Relaxed structures: Fm-3m Al(111) on Pm-3m RuAl(111)

9 cells of Al(111) on 4 of RuAl(111), with [01-1] along [10-1]; the film is strained by −0.2% and −0.2% in the plane and +0.3% along its normal. The learned potential PET-MAD placed the film on the substrate, for up to three pairs of terminations. DFT then relaxed up to 6 Å on each side of the interface, with the rest of the substrate held and the rest of the film rigid, and the same atoms of each slab alone.

The strained slab of Fm-3m Al(111) alone (Al54), relaxed in r2SCAN+rVV10:
54
Lattice="8.4249 0 0 -4.2124 7.2962 0 0 0 25.6" pbc="T T F"
Al 2.06 0.43 7.002
Al 4.869 0.43 7.002
Al 7.677 0.43 7.002
Al 0.656 2.862 7.002
Al 3.465 2.862 7.002
Al 6.273 2.862 7.002
Al -0.748 5.294 7.002
Al 2.06 5.295 7.002
Al 4.869 5.294 7.002
Al 0.665 1.238 9.351
Al 3.474 1.238 9.351
Al 6.282 1.238 9.351
Al -0.739 3.67 9.351
Al 2.07 3.67 9.351
Al 4.878 3.67 9.351
Al -2.143 6.102 9.351
Al 0.665 6.102 9.351
Al 3.474 6.102 9.351
Al -0.719 2.041 11.649
Al 2.09 2.041 11.649
Al 4.898 2.041 11.649
Al -2.123 4.473 11.649
Al 0.685 4.473 11.649
Al 3.494 4.473 11.649
Al -3.527 6.905 11.649
Al -0.719 6.905 11.649
Al 2.09 6.905 11.649
Al 2.09 0.419 13.951
Al 4.898 0.419 13.951
Al 7.706 0.419 13.951
Al 0.685 2.852 13.951
Al 3.494 2.852 13.951
Al 6.302 2.852 13.951
Al -0.719 5.283 13.951
Al 2.09 5.283 13.951
Al 4.898 5.283 13.951
Al 0.69 1.23 16.25
Al 3.498 1.23 16.25
Al 6.306 1.23 16.25
Al -0.714 3.661 16.25
Al 2.094 3.661 16.25
Al 4.902 3.661 16.25
Al -2.119 6.094 16.25
Al 0.69 6.094 16.25
Al 3.498 6.094 16.25
Al -0.712 2.035 18.571
Al 2.097 2.035 18.571
Al 4.905 2.035 18.571
Al -2.116 4.467 18.571
Al 0.692 4.467 18.571
Al 3.501 4.467 18.571
Al -3.52 6.899 18.571
Al -0.712 6.899 18.571
Al 2.097 6.899 18.571
